Relaxed surfaces of MgPd2Na2 (I4/mmm)

Miller indices refer to the conventional cell with roughly a = 3.3 Å, c = 17.9 Å. A slab's termination, or an adsorbate's site, needn't be the most stable one. Unless it was free, the lattice is the bulk crystal's, which may come from another functional.

A (001) slab (2 Mg, 4 Na and 4 Pd atoms), relaxed in r2SCAN:
10
Lattice="3.1202 0 0 0 3.1202 0 0 0 32.2319" pbc="T T F"
Na 0 0 7.457
Pd 1.56 1.56 9.371
Mg 0 0 10.921
Pd 1.56 1.56 12.454
Na 0 0 14.44
Na 1.56 1.56 17.792
Pd 0 0 19.778
Mg 1.56 1.56 21.311
Pd 0 0 22.861
Na 1.56 1.56 24.775
